Relaxed structures: P-6m2 WN(10-10) on P31c Ge3N4(10-10)

6 cells of WN(10-10) on 1 of Ge3N4(10-10), with [0001] along [0001]; the film is strained by +2.8% and −3.8% in the plane and +0.5% along its normal. The learned potential PET-MAD placed the film on the substrate, for up to three pairs of terminations. DFT then relaxed up to 6 Å on each side of the interface, with the rest of the substrate held and the rest of the film rigid, and the same atoms of each slab alone.

The interface (36 Ge, 78 N and 30 W atoms), relaxed in r2SCAN+rVV10:
144
Lattice="5.9356 0 0 0 8.2073 0 0 0 46.08" pbc="T T F"
Ge 5.858 0.799 6.563
N 1.714 1.063 6.709
N 2.252 4.078 6.918
N 0.108 7.285 7.145
N 4.511 1.734 7.193
Ge 2.747 2.467 7.257
N 3.145 6.63 7.535
Ge 1.814 7.738 7.804
Ge 2.812 4.948 8.381
Ge 4.748 6.827 8.367
Ge 4.685 1.698 9.106
N 4.598 5.161 9.092
N 3.068 2.528 9.207
N 1.698 0.004 9.579
N 0.208 2.604 9.614
N 4.726 8.18 9.614
N 1.564 5.278 9.757
Ge 5.91 4.372 10.093
Ge 1.727 1.727 10.16
Ge 1.751 6.816 10.742
Ge 4.731 7.851 11.386
N 0.26 6.886 11.803
N 3.227 6.915 11.82
N 5.563 4.104 11.917
N 1.616 1.777 11.989
N 4.583 1.226 12.307
Ge 5.935 2.436 12.597
Ge 5.935 5.526 13.022
Ge 2.967 1.423 13.182
Ge 2.967 6.54 13.607
N 1.616 5.329 13.896
N 4.583 5.88 14.215
N 2.595 0 14.287
N 0.26 2.811 14.384
N 3.227 2.782 14.401
Ge 1.762 3.767 14.855
Ge 4.73 2.712 15.464
Ge 4.73 5.831 16.047
Ge 2.967 0.245 16.071
N 4.583 1.101 16.338
N 3.227 6.717 16.639
N 1.767 4.104 16.656
N 4.735 4.104 16.656
N 0.26 6.717 16.673
N 1.616 1.101 16.974
Ge 5.935 0.245 17.241
Ge 1.762 5.831 17.265
Ge 1.762 2.712 17.848
Ge 4.73 3.767 18.457
N 0.26 2.782 18.911
N 3.227 2.811 18.928
N 5.563 0 19.025
N 1.616 5.88 19.097
N 4.583 5.329 19.415
Ge 5.935 6.54 19.705
Ge 5.935 1.423 20.129
Ge 2.967 5.526 20.29
Ge 2.967 2.436 20.715
N 1.616 1.226 21.004
N 4.583 1.777 21.322
N 2.595 4.104 21.394
N 0.26 6.915 21.492
N 3.227 6.886 21.508
Ge 1.76 7.856 21.94
Ge 4.721 6.833 22.571
Ge 4.697 1.751 23.169
Ge 2.933 4.38 23.198
N 4.52 5.266 23.559
N 4.667 0.019 23.726
N 3.178 2.632 23.679
N 1.716 8.202 23.704
N 0.077 2.632 24.173
N 1.653 5.185 24.222
Ge 1.754 1.717 24.25
Ge 5.841 4.857 24.815
Ge 1.718 6.868 25.004
Ge 4.652 7.684 25.505
N 0.069 6.533 25.727
N 1.627 1.701 26.065
Ge 5.829 2.228 26.093
N 2.999 7.255 26.213
N 4.601 1.03 26.477
N 5.498 3.98 26.573
Ge 2.829 0.76 27.077
W 5.471 4.038 28.467
N 0.943 2.438 29.01
N 4.047 2.457 29.048
N 1.133 5.11 28.998
N 3.879 5.115 29.001
N 1.008 7.838 29.016
N 4.023 7.831 29.063
W 2.494 1.041 29.558
W 5.471 6.407 29.692
W 2.498 6.517 29.715
W 5.464 1.087 29.789
W 2.506 3.744 29.831
N 1.018 1.035 31.402
N 3.967 1.035 31.395
N 1.107 3.761 31.446
N 3.9 3.764 31.449
N 0.908 6.505 31.392
N 4.102 6.494 31.401
W 2.49 7.83 32.117
W 2.506 2.388 32.238
W 5.474 2.393 32.157
W 5.478 5.117 32.204
W 2.508 5.16 32.183
W 5.459 7.918 32.212
N 1.02 2.407 33.833
N 3.987 2.407 33.833
N 1.02 5.143 33.833
N 3.987 5.143 33.833
N 1.02 7.879 33.833
N 3.987 7.879 33.833
W 2.505 1.041 34.671
W 5.473 1.041 34.671
W 2.505 3.776 34.671
W 5.473 3.776 34.671
W 2.505 6.512 34.671
W 5.473 6.512 34.671
N 1.029 1.039 36.298
N 3.996 1.039 36.298
N 1.029 3.774 36.298
N 3.996 3.774 36.298
N 1.029 6.51 36.298
N 3.996 6.51 36.298
W 2.516 2.406 37.152
W 5.484 2.406 37.152
W 2.516 5.142 37.152
W 5.484 5.142 37.152
W 2.516 7.877 37.152
W 5.484 7.877 37.152
N 1.022 2.405 38.807
N 3.99 2.405 38.807
N 1.022 5.141 38.807
N 3.99 5.141 38.807
N 1.022 7.877 38.807
N 3.99 7.877 38.807
W 2.502 1.037 39.533
W 5.47 1.037 39.533
W 2.502 3.772 39.533
W 5.47 3.772 39.533
W 2.502 6.508 39.533
W 5.47 6.508 39.533

The strained slab of P-6m2 WN(10-10) alone (30 N and 30 W atoms), relaxed in r2SCAN+rVV10:
60
Lattice="5.9356 0 0 0 8.2073 0 0 0 24" pbc="T T F"
N 1.018 2.414 6.736
N 3.986 2.414 6.736
N 1.018 5.15 6.736
N 3.986 5.15 6.736
N 1.019 7.886 6.736
N 3.986 7.886 6.736
W 5.47 3.783 7.45
W 2.502 1.047 7.45
W 5.47 1.047 7.45
W 2.502 3.783 7.45
W 2.502 6.518 7.45
W 5.47 6.518 7.45
N 1.02 1.047 9.122
N 3.988 1.047 9.122
N 1.019 3.782 9.122
N 3.989 3.782 9.122
N 1.02 6.518 9.122
N 3.987 6.518 9.122
W 2.504 2.415 9.886
W 5.472 2.414 9.887
W 2.504 5.15 9.887
W 5.472 5.15 9.887
W 2.503 7.886 9.887
W 5.471 7.886 9.886
N 1.017 2.414 11.546
N 3.985 2.414 11.546
N 1.017 5.15 11.546
N 3.985 5.15 11.546
N 1.017 7.886 11.546
N 3.985 7.886 11.546
W 2.503 1.048 12.383
W 5.471 1.048 12.383
W 2.503 3.784 12.383
W 5.471 3.784 12.383
W 2.503 6.519 12.383
W 5.471 6.519 12.383
N 1.026 1.046 14.01
N 3.994 1.046 14.01
N 1.026 3.781 14.01
N 3.994 3.781 14.01
N 1.026 6.517 14.01
N 3.994 6.517 14.01
W 2.514 2.413 14.864
W 5.481 2.413 14.864
W 2.514 5.149 14.864
W 5.481 5.149 14.864
W 2.514 7.884 14.864
W 5.481 7.884 14.864
N 1.02 2.412 16.519
N 3.987 2.412 16.519
N 1.02 5.148 16.519
N 3.987 5.148 16.519
N 1.02 7.884 16.519
N 3.987 7.884 16.519
W 2.5 1.044 17.245
W 5.467 1.044 17.245
W 2.5 3.779 17.245
W 5.467 3.779 17.245
W 2.5 6.515 17.245
W 5.467 6.515 17.245
